Relaxed surfaces of Ir6Pt2B8Br3 (P-1)

Miller indices refer to the conventional cell with roughly a = 7.9 Å, b = 7.9 Å, c = 11.9 Å, alpha = 99.5°, beta = 90.0°, gamma = 90.0°. A slab's termination, or an adsorbate's site, needn't be the most stable one. Unless it was free, the lattice is the bulk crystal's, which may come from another functional.

A (001) slab (16 B, 6 Br, 12 Ir and 4 Pt atoms), relaxed in r2SCAN:
38
Lattice="7.7526 0 0 -0.0001 7.7853 0 0 0 23.3015" pbc="T T F"
Br 4.788 0.013 7.222
Br 0.977 3.892 7.161
Br 4.809 3.906 7.164
B 0.971 3.905 9.115
B 4.816 3.905 9.12
B 4.817 0.013 9.162
B 0.961 0.012 9.625
Ir 6.768 3.906 10.03
Ir 4.824 1.948 10.111
Ir 2.893 3.906 10.079
Ir 4.823 5.863 10.11
Pt 2.918 0.013 10.199
Pt 6.742 0.013 10.162
Ir 0.959 1.97 10.163
Ir 0.959 5.84 10.164
B 6.742 2.083 11.002
B 6.742 5.729 11.001
B 2.917 2.082 11.065
B 2.917 5.728 11.065
B 4.826 1.836 12.237
B 4.826 5.975 12.236
B 1 1.836 12.299
B 1.001 5.975 12.3
Ir 6.784 1.948 13.138
Pt 1 3.906 13.139
Pt 4.824 3.906 13.103
Ir 6.784 5.863 13.138
Ir 4.85 0.013 13.222
Ir 2.919 1.971 13.191
Ir 2.919 5.841 13.191
Ir 0.974 0.013 13.272
B 6.781 3.906 13.677
B 2.926 3.906 14.139
B 2.927 0.013 14.181
B 6.772 0.014 14.187
Br 2.933 0.013 16.138
Br 6.766 0.027 16.14
Br 2.955 3.905 16.079
